Relaxed point defects in Ag2ZnC2O6 (R-3)

Each is one defect in a periodic cell, named by the atoms that it adds and removes. Nearby atoms may have rearranged, and its site needn't be the most stable one. Unless it was free, the lattice is the bulk crystal's, which may come from another functional.

One interstitial C atom (Ag12C13O36Zn6, charge +2), loosely relaxed in r2SCAN:
67
Lattice="-2.4771 -7.1509 5.7368 -7.4314 1.4302 5.7368 -7.4314 -1.4302 -5.7368" pbc="T T T"
Ag -7.405 -1.526 -2.448
O -10.332 -1.518 -1.456
O -5.9 -3.801 -1.152
O -10.815 -3.692 -1.188
C -9.948 -2.742 -1.238
O -8.687 -2.99 -1.13
C -5.043 -2.833 -1.032
O -5.469 -1.61 -1.044
Zn -7.562 -4.332 -0.05
Zn -9.899 -8.535 -0.006
O -8.821 -0.931 0.927
O -10.937 -0.84 1.092
O -9.461 -6.928 1.198
C -9.922 -5.727 1.196
O -11.191 -5.499 1.208
O -6.333 -5.446 1.227
C -7.448 -1.348 1.218
O -3.651 -1.132 1.236
O -9.1 -4.726 1.263
O -4.21 -4.715 1.281
C -12.194 -1.515 1.304
C -2.402 -1.442 1.282
O -1.497 -0.509 1.29
O -6.677 -0.38 1.272
O -12.097 -2.745 1.395
O -2.036 -2.678 1.393
O -7.267 -2.561 1.353
O -13.168 -0.765 1.377
C -9.82 -1.288 1.734
Ag -12.418 -7.173 2.203
Ag -7.422 -7.177 2.417
Ag -14.786 -2.856 2.39
Ag -4.963 -2.758 2.358
Ag -9.818 -3.098 2.699
Ag -7.255 -4.24 3.332
Ag -5.063 0.004 3.324
Ag -12.388 -4.185 3.387
Ag -2.632 -4.154 3.358
Ag -9.834 -0.137 3.582
O -13.725 -5.836 4.214
O -5.756 -6.785 4.408
O -10.583 -6.681 4.351
O -3.645 -6.055 4.39
C -14.996 -5.666 4.426
C -9.78 -5.678 4.436
O -10.268 -4.469 4.448
O -15.744 -6.703 4.527
O -8.515 -5.881 4.452
C -4.91 -5.801 4.468
O -5.335 -4.598 4.539
O -15.469 -4.472 4.458
O -6.121 -1.735 4.554
O -8.231 -2.467 4.685
O -11.216 -1.658 4.742
C -7.391 -1.496 4.68
O -7.804 -0.271 4.713
Zn -12.361 -6.824 5.176
Zn -7.336 -7.099 5.701
Zn -4.978 -2.961 5.729
Zn -9.93 -2.863 5.864
O -12.055 -5.444 6.661
C -12.491 -4.245 6.855
O -7.08 -5.553 6.972
C -7.498 -4.323 6.955
O -8.767 -4.09 7.023
O -6.646 -3.358 6.952
Ag -10.126 -5.636 8.136

One interstitial C atom (Ag12C13O36Zn6, charge +3, atomic moments summing to 0.9 μB), loosely relaxed in r2SCAN:
67
Lattice="-2.4771 -7.1509 5.7368 -7.4314 1.4302 5.7368 -7.4314 -1.4302 -5.7368" pbc="T T T"
Ag -7.469 -1.596 -2.317
O -5.801 -3.884 -1.297
C -4.93 -2.921 -1.254
O -5.353 -1.7 -1.266
O -10.974 -3.813 -1.244
O -8.828 -3.149 -1.211
C -10.075 -2.86 -1.152
O -10.494 -1.635 -1.095
Zn -7.453 -4.294 -0.026
Zn -4.931 -0.132 -0.01
C -13.642 -2.382 0.982
O -13.532 -0.906 1.017
O -9.417 -6.857 1.14
O -6.233 -5.551 1.065
C -9.87 -5.659 1.231
O -9.07 -4.654 1.249
O -12.182 -2.417 1.236
C -7.422 -1.465 1.228
C -2.313 -1.499 1.235
O -8.68 -1.178 1.187
O -3.568 -1.241 1.206
C -12.212 -1.072 1.182
O -7.032 -2.701 1.253
O -6.532 -0.526 1.314
O -1.437 -0.538 1.316
O -11.351 -0.245 1.34
O -11.15 -5.457 1.367
Ag -4.942 -2.793 2.293
Ag -12.381 -7.268 2.379
Ag -7.491 -6.917 2.521
Ag -14.729 -3.223 2.521
Ag -9.895 -2.82 2.461
Ag -7.504 -4.176 3.212
Ag -2.588 -4.227 3.239
Ag -9.85 -0.039 3.263
Ag -5.018 -0.016 3.27
Ag -12.269 -4.355 3.464
O -15.321 -4.459 4.318
O -5.833 -6.799 4.393
O -15.781 -6.653 4.429
O -10.651 -6.706 4.358
O -13.652 -5.979 4.361
O -3.786 -5.9 4.36
C -5.073 -5.773 4.393
C -14.906 -5.708 4.389
O -5.567 -4.574 4.38
O -8.536 -5.987 4.52
C -9.793 -5.739 4.474
O -10.205 -4.509 4.454
O -11.094 -1.752 4.456
O -8.195 -2.326 4.553
O -7.892 -0.086 4.569
C -7.603 -1.272 4.818
O -6.318 -1.415 5.441
Zn -12.206 -7.094 5.565
Zn -2.636 -6.841 5.633
Zn -4.851 -3.318 5.673
Zn -9.942 -2.95 5.792
O -11.888 -5.488 6.758
C -12.392 -4.3 6.805
C -7.37 -4.474 6.906
O -8.606 -4.129 6.917
O -6.438 -3.566 6.938
O -11.585 -3.285 6.924
O -7.007 -5.709 6.969
O -9.325 -1.303 6.98
Ag -9.944 -5.701 8.021

One interstitial C atom (Ag12C13O36Zn6, charge +1, atomic moments summing to 0.7 μB), loosely relaxed in r2SCAN:
67
Lattice="-2.4771 -7.1509 5.7368 -7.4314 1.4302 5.7368 -7.4314 -1.4302 -5.7368" pbc="T T T"
Ag -7.375 -1.521 -2.463
O -10.333 -1.527 -1.485
C -9.943 -2.747 -1.264
O -10.807 -3.699 -1.195
O -8.68 -3 -1.182
O -5.869 -3.806 -1.148
O -5.446 -1.609 -1.082
C -5.015 -2.832 -1.031
Zn -7.543 -4.307 -0.051
Zn -9.874 -8.556 0.004
O -8.817 -0.941 0.893
C -7.506 -1.339 1.143
O -11.011 -0.828 1.07
O -9.444 -6.963 1.224
C -9.885 -5.751 1.189
O -11.155 -5.513 1.198
O -6.311 -5.44 1.236
O -9.057 -4.764 1.23
C -12.197 -1.525 1.218
O -6.687 -0.388 1.193
O -4.198 -4.693 1.283
O -7.28 -2.555 1.32
C -2.415 -1.447 1.314
O -3.666 -1.144 1.284
O -13.219 -0.81 1.273
O -1.515 -0.514 1.317
O -12.127 -2.766 1.36
O -2.042 -2.683 1.418
C -9.853 -1.257 1.798
Ag -12.41 -7.153 2.198
Ag -14.747 -2.811 2.346
Ag -5.027 -2.762 2.346
Ag -7.355 -7.231 2.389
Ag -9.822 -3.111 2.71
Ag -7.268 -4.257 3.319
Ag -2.641 -4.171 3.346
Ag -5.091 0 3.325
Ag -12.377 -4.186 3.367
Ag -9.871 -0.012 3.517
O -13.705 -5.836 4.235
O -10.602 -6.685 4.316
C -9.79 -5.692 4.438
C -14.98 -5.649 4.404
O -15.438 -4.449 4.424
O -15.75 -6.672 4.475
O -3.639 -6.001 4.472
O -8.525 -5.902 4.46
O -10.27 -4.484 4.477
O -6.131 -1.725 4.541
O -5.728 -6.775 4.58
C -4.907 -5.775 4.569
O -5.357 -4.575 4.581
O -8.223 -2.481 4.71
C -7.403 -1.493 4.699
O -11.192 -1.632 4.781
O -7.833 -0.282 4.768
Zn -12.365 -6.863 5.218
Zn -4.953 -2.937 5.735
Zn -7.387 -7.12 5.752
Zn -9.92 -2.862 5.856
O -12.026 -5.419 6.628
C -12.467 -4.234 6.847
O -7.1 -5.56 7.03
C -7.505 -4.326 6.986
O -8.772 -4.086 7.041
O -6.645 -3.369 6.97
Ag -10.132 -5.671 8.145

O in place of one Ag atom (Ag11C12O37Zn6, charge +1), loosely relaxed in r2SCAN:
66
Lattice="-2.4771 -7.1509 5.7368 -7.4314 1.4302 5.7368 -7.4314 -1.4302 -5.7368" pbc="T T T"
O -10.777 -3.86 -1.299
O -5.809 -3.856 -1.293
C -4.969 -2.862 -1.264
O -5.385 -1.658 -1.28
O -8.66 -3.111 -1.155
C -9.915 -2.885 -1.161
O -10.382 -1.679 -1.089
Zn -7.403 -4.267 0.006
Zn -4.95 -0.097 -0.01
Zn -10.032 -0.085 0.114
O -9.389 -6.902 0.981
C -9.85 -5.725 1.118
O -11.132 -5.504 1.169
O -6.22 -5.517 1.226
O -6.963 -2.613 1.232
C -12.448 -1.493 1.242
C -7.404 -1.4 1.214
C -2.499 -1.406 1.216
O -13.707 -1.284 1.167
O -6.566 -0.408 1.198
O -1.697 -0.402 1.204
O -9.034 -4.723 1.269
O -11.984 -2.702 1.298
O -2.026 -2.611 1.251
O -8.672 -1.166 1.301
O -3.775 -1.216 1.262
O -11.616 -0.499 1.326
Ag -12.426 -7.106 2.28
Ag -7.537 -7.205 2.431
Ag -9.913 -2.868 2.385
Ag -4.922 -2.925 2.409
Ag -14.964 -2.595 2.583
O -10.68 -7.439 3.339
Ag -12.46 -4.295 3.296
Ag -7.385 -4.26 3.267
Ag -2.45 -4.338 3.399
Ag -4.888 -0.054 3.367
Ag -9.902 -0.001 3.365
O -15.7 -6.713 4.441
O -8.629 -5.975 4.446
O -3.728 -6.021 4.445
O -15.207 -4.522 4.434
O -5.855 -6.718 4.515
O -13.56 -6.036 4.477
C -14.833 -5.756 4.476
C -4.989 -5.754 4.52
C -9.836 -5.662 4.518
O -10.353 -4.527 4.545
O -5.398 -4.529 4.534
O -8.285 -2.429 4.508
O -11.124 -1.699 4.455
O -6.166 -1.701 4.472
C -7.434 -1.451 4.523
O -7.855 -0.233 4.509
O -10.765 -6.738 4.559
Zn -4.946 -2.842 5.712
Zn -7.428 1.403 5.743
Zn -9.896 -2.798 5.767
O -11.957 -5.554 6.931
C -12.381 -4.333 6.921
O -8.655 -4.105 6.884
O -11.524 -3.362 6.943
C -7.387 -4.266 6.969
O -6.564 -3.286 7.018
O -6.911 -5.494 7.068
Ag -9.906 -5.716 8.162

O in place of one Ag atom (Ag11C12O37Zn6, charge -1), loosely relaxed in r2SCAN:
66
Lattice="-2.4771 -7.1509 5.7368 -7.4314 1.4302 5.7368 -7.4314 -1.4302 -5.7368" pbc="T T T"
O -8.2 -1.292 -3.518
Ag -7.211 -2.681 -2.645
C -4.858 -2.871 -1.268
O -5.26 -1.655 -1.253
O -10.639 -3.868 -1.067
O -8.555 -3.08 -1.063
C -9.851 -2.861 -1.087
O -10.288 -1.661 -1.146
Zn -4.965 -0.056 0.044
Zn -7.461 -4.408 0.109
Zn -12.379 -4.304 0.072
Zn -9.87 -0.015 0.05
O -2.068 -0.959 0.213
Zn -0.217 -0.003 0.174
O -9.318 -6.765 0.788
C -2.716 -1.673 1.022
C -9.866 -5.677 1.133
O -6.277 -5.576 1.238
O -11.892 -2.668 1.231
O -6.943 -2.694 1.189
C -12.353 -1.473 1.224
C -7.41 -1.484 1.221
O -13.652 -1.284 1.195
O -6.595 -0.486 1.242
O -11.154 -5.55 1.294
O -9.105 -4.641 1.343
O -8.683 -1.267 1.309
O -11.564 -0.463 1.298
O -3.908 -1.251 1.388
O -2.271 -2.806 1.46
Ag -12.369 -7.399 2.059
Ag -7.638 -7.189 2.459
Ag -4.937 -2.999 2.527
Ag -9.914 -2.83 2.573
Ag -12.297 -4.429 3.348
Ag -7.508 -4.266 3.414
Ag -2.436 -4.301 3.373
Ag -4.896 0.043 3.43
Ag -9.802 0.044 3.453
O -13.171 -2.382 4.221
O -5.928 -6.559 4.301
O -7.577 -0.154 4.318
O -15.691 -6.59 4.381
C -5.018 -5.664 4.443
O -15.158 -4.414 4.415
O -8.591 -6.029 4.543
O -3.763 -5.96 4.468
C -14.81 -5.663 4.488
O -10.246 -4.532 4.526
O -5.38 -4.413 4.492
O -6.05 -1.749 4.511
C -7.298 -1.395 4.501
O -13.55 -5.963 4.575
C -9.872 -5.784 4.617
O -8.222 -2.296 4.583
O -11.055 -1.759 4.574
O -10.702 -6.729 4.704
Zn -9.821 -2.931 5.829
O -11.609 -3.387 6.874
C -12.432 -4.369 6.955
C -7.348 -4.286 7.002
O -8.623 -4.099 6.96
O -11.999 -5.58 7.089
O -6.929 -5.529 7.052
O -6.528 -3.315 7.058
Ag -9.869 -5.708 8.161

O in place of one Ag atom (Ag11C12O37Zn6, charge -3), loosely relaxed in r2SCAN:
66
Lattice="-2.4771 -7.1509 5.7368 -7.4314 1.4302 5.7368 -7.4314 -1.4302 -5.7368" pbc="T T T"
Zn -7.45 -1.343 -5.203
O -7.485 -1.361 -3.29
Ag -7.351 -3.604 -3.095
O -5.698 -3.874 -1.119
O -10.76 -3.835 -1.129
C -9.935 -2.831 -1.059
O -10.432 -1.625 -1.112
O -8.68 -3 -0.995
C -4.878 -2.877 -1.021
O -5.313 -1.689 -0.931
Zn -7.413 -4.251 0.022
Zn -4.891 0.014 0.154
O -9.451 -6.565 0.409
O -13.455 -1.313 0.412
O -1.849 -0.71 0.396
C -9.904 -5.546 1.017
C -2.53 -1.556 1.047
C -12.324 -1.46 0.976
O -11.916 -2.666 1.239
O -6.306 -5.513 1.264
O -11.159 -5.422 1.326
O -9.069 -4.594 1.317
O -6.997 -2.644 1.315
C -7.417 -1.423 1.275
O -8.683 -1.177 1.291
O -11.571 -0.451 1.297
O -6.569 -0.449 1.32
O -2.065 -2.731 1.368
O -3.741 -1.238 1.394
Ag -4.916 -2.932 2.48
Ag -9.94 -2.754 2.546
Ag -11.964 -7.456 2.579
Ag -8.016 -7.455 2.69
Ag -7.514 -4.519 3.264
Ag -12.277 -4.27 3.289
Ag -2.449 -4.289 3.447
Ag -9.959 0.038 3.408
Ag -5.043 0.042 3.468
O -15.644 -6.433 4.137
O -7.78 -0.441 4.068
O -3.863 -6.035 4.186
O -6.01 -6.641 4.34
C -14.76 -5.542 4.328
O -15.087 -4.279 4.254
O -6.135 -1.902 4.349
C -7.406 -1.616 4.329
C -5.079 -5.728 4.387
O -13.517 -5.855 4.531
O -8.256 -2.585 4.512
O -5.447 -4.5 4.566
O -8.645 -5.959 4.741
C -9.927 -5.761 4.748
O -10.359 -4.535 4.674
O -11.029 -1.701 4.652
O -10.726 -6.745 4.757
Zn -12.423 -7.125 5.79
Zn -9.807 -2.933 5.845
Zn -5.009 -2.875 5.791
C -12.469 -4.325 7.001
C -7.312 -4.295 7.036
O -8.598 -4.143 6.999
O -11.605 -3.362 7.021
O -12.048 -5.542 7.053
O -6.803 -5.488 7.093
O -6.559 -3.249 7.067
Ag -9.941 -5.697 8.156

O in place of one Ag atom (Ag11C12O37Zn6, charge -2, atomic moments summing to 0.9 μB), loosely relaxed in r2SCAN:
66
Lattice="-2.4771 -7.1509 5.7368 -7.4314 1.4302 5.7368 -7.4314 -1.4302 -5.7368" pbc="T T T"
O -8.386 -1.621 -3.683
Ag -7.033 -1.331 -2.246
O -5.768 -3.805 -1.257
C -4.868 -2.889 -1.171
O -5.199 -1.635 -1.199
O -10.643 -3.8 -1.101
O -8.555 -2.985 -1.104
C -9.827 -2.798 -1.095
O -10.324 -1.605 -1.132
O -1.824 -1.202 0.01
Zn -12.277 -4.227 0.131
Zn -7.382 -4.236 0.052
Zn -9.942 -8.385 0.318
O -13.565 -1.286 0.842
C -2.597 -1.651 0.889
C -12.321 -1.414 1.149
C -7.338 -1.339 1.136
O -8.611 -1.144 1.147
O -6.53 -0.332 1.101
O -9.204 -6.705 1.201
O -6.24 -5.509 1.203
O -6.866 -2.542 1.215
O -3.712 -1.062 1.229
C -9.744 -5.563 1.297
O -8.984 -4.502 1.347
O -11.54 -0.411 1.304
O -11.035 -5.409 1.381
O -11.874 -2.628 1.355
O -2.341 -2.814 1.455
Ag -12.378 -7.265 2.284
Ag -14.971 -2.55 2.343
Ag -4.854 -2.8 2.479
Ag -9.806 -2.662 2.538
Ag -7.271 -4.45 3.234
Ag -12.321 -4.305 3.359
Ag -2.469 -4.272 3.447
Ag -4.966 0.046 3.444
Ag -9.897 0.086 3.361
O -7.612 -0.456 3.808
C -7.296 -1.583 4.292
O -5.824 -6.534 4.37
O -10.699 -6.685 4.482
O -15.75 -6.567 4.491
O -13.595 -5.951 4.493
O -8.601 -5.913 4.546
C -14.853 -5.642 4.519
O -15.204 -4.395 4.47
O -8.182 -2.504 4.54
O -6.028 -1.854 4.456
O -3.66 -5.958 4.636
C -9.868 -5.701 4.584
C -4.916 -5.648 4.586
O -10.328 -4.494 4.644
O -5.271 -4.409 4.649
O -11.05 -1.752 4.593
Zn -7.33 -7.069 5.705
Zn -12.403 -7.11 5.766
Zn -9.818 -2.916 5.828
O -11.965 -5.533 6.979
O -6.894 -5.4 7
C -12.415 -4.315 6.987
C -7.343 -4.19 7.044
O -8.617 -4 7.068
O -11.552 -3.356 7.105
O -6.536 -3.188 7.127
Ag -9.882 -5.644 8.175

O in place of one Zn atom (Ag12C12O37Zn5, charge +2), relaxed in r2SCAN:
66
Lattice="-2.4771 -7.1509 5.7368 -7.4314 1.4302 5.7368 -7.4314 -1.4302 -5.7368" pbc="T T T"
Ag -7.432 -1.533 -2.15
O -10.84 -3.872 -1.269
O -5.269 -1.652 -1.285
O -5.743 -3.834 -1.237
O -8.691 -3.273 -1.227
C -9.923 -2.92 -1.201
C -4.886 -2.877 -1.202
O -10.307 -1.704 -1.205
Zn -7.287 -4.265 0.028
Zn -9.732 -0.05 0.007
Zn -5.061 -0.02 -0.036
C -7.409 -1.534 1.108
O -8.674 -1.399 1.07
O -6.641 -0.491 1.056
O -11.924 -2.643 1.21
O -6.323 -5.673 1.344
O -11.288 -5.22 1.342
O -9.107 -4.629 1.273
O -6.884 -2.711 1.252
O -3.85 -1.283 1.296
C -10.017 -5.51 1.366
C -2.638 -1.658 1.402
C -12.226 -1.419 1.352
O -11.308 -0.502 1.383
O -9.756 -6.77 1.532
O -2.301 -2.908 1.489
O -1.663 -0.808 1.5
Ag -12.05 -7.297 1.611
O -13.443 -1.028 1.55
Ag -14.973 -2.543 1.677
Ag -7.722 -7.388 1.761
Ag -4.96 -3.06 2.535
Ag -9.863 -2.668 2.606
Ag -7.605 -4.256 3.256
Ag -12.288 -4.18 3.293
Ag -4.826 -0.098 3.255
O -7.983 -0.45 3.703
Ag -10.05 0.229 3.666
O -4.14 -5.728 3.858
Ag -2.497 -4.373 4.216
C -5.253 -5.538 4.448
C -7.477 -1.437 4.361
O -10.709 -6.726 4.465
O -8.609 -5.96 4.463
C -9.879 -5.744 4.517
O -10.316 -4.526 4.545
O -15.095 -4.446 4.512
O -15.37 -6.687 4.633
O -13.345 -5.863 4.616
C -14.563 -5.591 4.582
O -11.042 -1.705 4.558
O -6.201 -1.461 4.571
O -5.948 -6.584 4.725
O -5.696 -4.35 4.694
O -8.24 -2.395 4.746
Zn -5.133 -2.72 5.748
Zn -9.98 -3.037 5.87
O -11.719 -3.395 6.864
C -12.445 -4.437 6.988
O -11.95 -5.615 7.062
O -8.696 -4.185 7.108
O -6.886 -5.479 7.221
C -7.413 -4.295 7.15
O -6.661 -3.236 7.18
Ag -9.693 -5.964 8.161
O -9.292 -4.955 9.972

O in place of one Zn atom (Ag12C12O37Zn5, charge -2), loosely relaxed in r2SCAN:
66
Lattice="-2.4771 -7.1509 5.7368 -7.4314 1.4302 5.7368 -7.4314 -1.4302 -5.7368" pbc="T T T"
O -7.868 -2.355 -4.511
Ag -7.363 -1.404 -2.553
O -10.775 -3.766 -1.477
O -10.27 -1.581 -1.548
C -9.897 -2.815 -1.388
O -8.652 -3.078 -1.228
C -4.961 -2.844 -1.072
O -5.428 -1.648 -1.111
O -5.737 -3.858 -0.96
Zn -7.445 -4.24 0.041
O -11.559 -2.636 0.83
O -1.83 -0.56 1.012
O -11.468 -0.415 1.048
C -2.674 -1.579 1.145
O -8.743 -1.197 1.09
O -9.091 -4.547 1.209
C -7.473 -1.376 1.17
O -3.89 -1.208 1.181
O -6.664 -0.376 1.174
O -9.495 -6.754 1.303
C -9.903 -5.57 1.255
O -6.232 -5.48 1.332
O -11.193 -5.331 1.302
O -2.264 -2.761 1.301
O -7.021 -2.586 1.312
C -12.053 -1.549 1.328
O -13.012 -1.557 2.139
Ag -7.496 -7.286 2.249
Ag -12.277 -7.13 2.319
Ag -14.946 -2.905 2.41
Ag -5.022 -2.883 2.488
Ag -9.82 -2.747 2.569
Ag -7.453 -4.354 3.242
Ag -12.37 -4.073 3.221
Ag -10.043 0.108 3.326
Ag -5.071 -0.031 3.455
Ag -2.439 -4.378 3.593
O -7.925 -0.428 3.97
O -15.567 -6.545 4.233
O -3.868 -5.987 4.273
O -5.994 -6.608 4.407
C -5.078 -5.678 4.437
C -14.731 -5.617 4.4
O -15.157 -4.374 4.448
C -7.506 -1.53 4.416
O -10.736 -6.738 4.455
O -8.677 -5.9 4.494
O -13.452 -5.825 4.462
C -9.951 -5.719 4.525
O -10.438 -4.525 4.554
O -5.469 -4.439 4.57
O -8.308 -2.546 4.601
O -6.231 -1.695 4.61
O -11.11 -1.629 4.552
Zn -12.374 -7.142 5.617
Zn -7.516 -7.096 5.716
Zn -4.961 -2.846 5.736
Zn -9.946 -2.951 5.787
O -11.969 -5.519 6.969
O -6.97 -5.541 6.971
C -12.393 -4.307 6.997
C -7.414 -4.327 6.97
O -8.684 -4.106 6.973
O -11.552 -3.327 7.035
O -6.577 -3.345 7.042
Ag -9.905 -5.682 8.304

O in place of one Zn atom (Ag12C12O37Zn5, charge +1, atomic moments summing to 2.9 μB), relaxed in r2SCAN:
66
Lattice="-2.4771 -7.1509 5.7368 -7.4314 1.4302 5.7368 -7.4314 -1.4302 -5.7368" pbc="T T T"
Ag -7.426 -1.516 -2.278
O -10.815 -3.876 -1.332
C -9.902 -2.922 -1.255
O -10.286 -1.706 -1.286
O -5.754 -3.873 -1.205
O -8.669 -3.264 -1.244
C -4.911 -2.9 -1.179
O -5.327 -1.681 -1.191
Zn -7.311 -4.253 0.049
Zn -9.761 -0.051 -0.03
Zn -5.005 -0.039 0.013
O -11.908 -2.618 1.115
C -7.405 -1.501 1.147
O -8.668 -1.361 1.067
O -9.089 -4.618 1.244
O -11.333 -0.464 1.245
O -6.625 -0.465 1.153
O -6.264 -5.625 1.312
C -10.002 -5.516 1.342
O -11.271 -5.202 1.28
O -6.896 -2.686 1.278
C -12.241 -1.39 1.294
O -3.831 -1.282 1.265
C -2.609 -1.647 1.379
O -9.738 -6.752 1.546
O -2.29 -2.902 1.482
O -1.648 -0.797 1.473
O -13.435 -1.052 1.602
Ag -12.086 -7.286 1.652
Ag -14.933 -2.619 1.774
Ag -7.649 -7.265 2.123
Ag -4.949 -3.057 2.495
Ag -9.9 -2.678 2.548
Ag -7.615 -4.259 3.25
Ag -12.262 -4.173 3.26
Ag -4.87 -0.157 3.267
Ag -10.211 0.217 3.353
O -4.125 -5.66 3.828
O -8.067 -0.423 3.79
Ag -2.459 -4.377 4.117
C -5.238 -5.535 4.44
C -7.536 -1.429 4.383
O -10.671 -6.752 4.502
O -8.576 -5.969 4.535
O -15.108 -4.453 4.503
O -10.294 -4.549 4.547
O -11.067 -1.711 4.512
O -13.349 -5.856 4.575
C -9.853 -5.764 4.554
C -14.57 -5.593 4.591
O -6.257 -1.466 4.581
O -15.352 -6.703 4.667
O -5.887 -6.611 4.701
O -5.72 -4.367 4.713
O -8.274 -2.428 4.731
Zn -5.134 -2.721 5.738
Zn -9.957 -2.997 5.833
O -11.646 -3.38 6.846
O -11.918 -5.593 7.033
C -12.402 -4.402 6.959
O -6.939 -5.548 7.236
C -7.439 -4.352 7.181
O -8.727 -4.207 7.193
O -6.667 -3.319 7.173
Ag -9.748 -5.918 8.261
O -9.315 -5.014 10.206

O in place of one Zn atom (Ag12C12O37Zn5, charge -1, atomic moments summing to 0.9 μB), loosely relaxed in r2SCAN:
66
Lattice="-2.4771 -7.1509 5.7368 -7.4314 1.4302 5.7368 -7.4314 -1.4302 -5.7368" pbc="T T T"
O -7.888 -2.265 -4.495
Ag -7.317 -1.423 -2.576
O -10.299 -1.577 -1.599
O -10.735 -3.771 -1.526
C -9.888 -2.798 -1.469
O -8.622 -3.03 -1.363
C -4.949 -2.829 -1.082
O -5.42 -1.63 -1.114
O -5.727 -3.841 -0.987
Zn -7.422 -4.201 0.022
O -11.589 -2.629 0.773
O -1.807 -0.506 0.988
O -11.499 -0.411 1.019
O -9.115 -4.56 1.1
C -2.652 -1.583 1.141
O -8.768 -1.187 1.108
C -7.494 -1.374 1.176
O -3.855 -1.226 1.181
O -6.68 -0.381 1.201
C -9.897 -5.581 1.294
O -11.192 -5.378 1.276
O -6.233 -5.444 1.313
O -2.194 -2.738 1.274
O -7.046 -2.588 1.288
C -12.074 -1.549 1.294
O -9.47 -6.737 1.555
O -13.028 -1.563 2.12
Ag -7.402 -7.278 2.304
Ag -14.906 -2.941 2.331
Ag -12.309 -7.124 2.357
Ag -5.052 -2.864 2.484
Ag -9.841 -2.774 2.529
Ag -7.457 -4.384 3.239
Ag -12.36 -4.067 3.222
Ag -9.974 0.074 3.347
Ag -5.127 0.044 3.703
Ag -2.464 -4.422 3.809
O -7.881 -0.42 4.096
O -3.883 -6.056 4.244
O -15.634 -6.461 4.287
O -6.012 -6.642 4.411
O -13.477 -5.837 4.427
C -5.089 -5.721 4.429
C -14.738 -5.571 4.391
O -15.12 -4.313 4.39
C -7.497 -1.578 4.419
O -10.743 -6.749 4.474
O -8.687 -5.904 4.524
C -9.959 -5.726 4.528
O -10.443 -4.527 4.525
O -6.217 -1.803 4.542
O -5.451 -4.482 4.576
O -8.325 -2.575 4.558
O -11.099 -1.615 4.558
Zn -12.377 -7.104 5.64
Zn -7.534 -7.097 5.744
Zn -9.955 -2.969 5.779
Zn -4.962 -2.886 5.753
O -11.969 -5.48 6.939
O -6.991 -5.566 7.003
C -7.43 -4.351 6.971
C -12.392 -4.267 6.981
O -8.694 -4.115 6.969
O -6.581 -3.373 7.023
O -11.551 -3.289 7.028
Ag -9.92 -5.704 8.271

O in place of one C atom (Ag12C11O37Zn6, charge +2, atomic moments summing to 1.9 μB), loosely relaxed in r2SCAN:
66
Lattice="-2.4771 -7.1509 5.7368 -7.4314 1.4302 5.7368 -7.4314 -1.4302 -5.7368" pbc="T T T"
Ag -7.467 -1.356 -2.41
O -5.282 -1.526 -1.509
O -8.601 -3.196 -1.369
C -4.9 -2.761 -1.4
O -10.724 -3.923 -1.335
C -9.868 -2.949 -1.29
O -5.748 -3.717 -1.243
O -10.283 -1.728 -1.214
Zn -7.381 -4.35 -0.095
Zn -12.323 -4.256 0.024
Zn -14.832 -0.04 -0.005
Zn -9.98 -0.029 -0.014
O -7.053 -1.617 0.492
C -2.426 -1.508 1.096
O -3.693 -1.31 1.063
O -11.668 -0.457 1.11
O -4.099 -4.49 1.242
C -12.424 -1.484 1.18
O -13.701 -1.346 1.219
O -6.291 -0.712 1.237
O -1.606 -0.507 1.226
C -9.96 -5.712 1.308
O -11.226 -5.456 1.342
O -9.101 -4.74 1.269
O -11.884 -2.678 1.268
O -7.315 -2.721 1.263
O -9.533 -6.928 1.371
O -6.224 -5.212 1.391
O -9.067 -0.592 1.717
Ag -9.563 -2.64 1.756
Ag -7.36 -7.116 2.222
Ag -12.366 -7.256 2.384
Ag -14.883 -2.942 2.415
Ag -5.09 -2.684 2.476
Ag -2.392 -4.318 3.194
Ag -12.384 -4.253 3.338
Ag -7.389 -4.339 3.432
Ag -4.961 0.007 3.446
Ag -9.907 0.292 3.371
O -11.07 -1.599 4.216
O -13.566 -5.949 4.54
O -8.271 -2.439 4.452
C -7.442 -1.459 4.512
O -7.843 -0.233 4.459
O -15.666 -6.733 4.593
O -10.758 -6.686 4.637
O -5.705 -6.667 4.56
O -8.655 -5.911 4.626
O -3.617 -5.867 4.595
C -14.846 -5.749 4.606
C -9.928 -5.686 4.633
O -15.303 -4.538 4.603
O -10.379 -4.48 4.585
O -6.159 -1.703 4.552
C -4.871 -5.653 4.658
O -5.392 -4.486 4.734
Zn -10.007 -2.739 5.526
Zn -7.325 -7.153 5.643
O -9.379 -1.279 6.792
C -12.378 -4.021 7.043
O -12.014 -5.253 7.085
O -7.064 -5.708 7.155
C -7.564 -4.514 7.219
O -6.812 -3.492 7.193
O -8.862 -4.404 7.355
Ag -10.075 -6.202 7.463
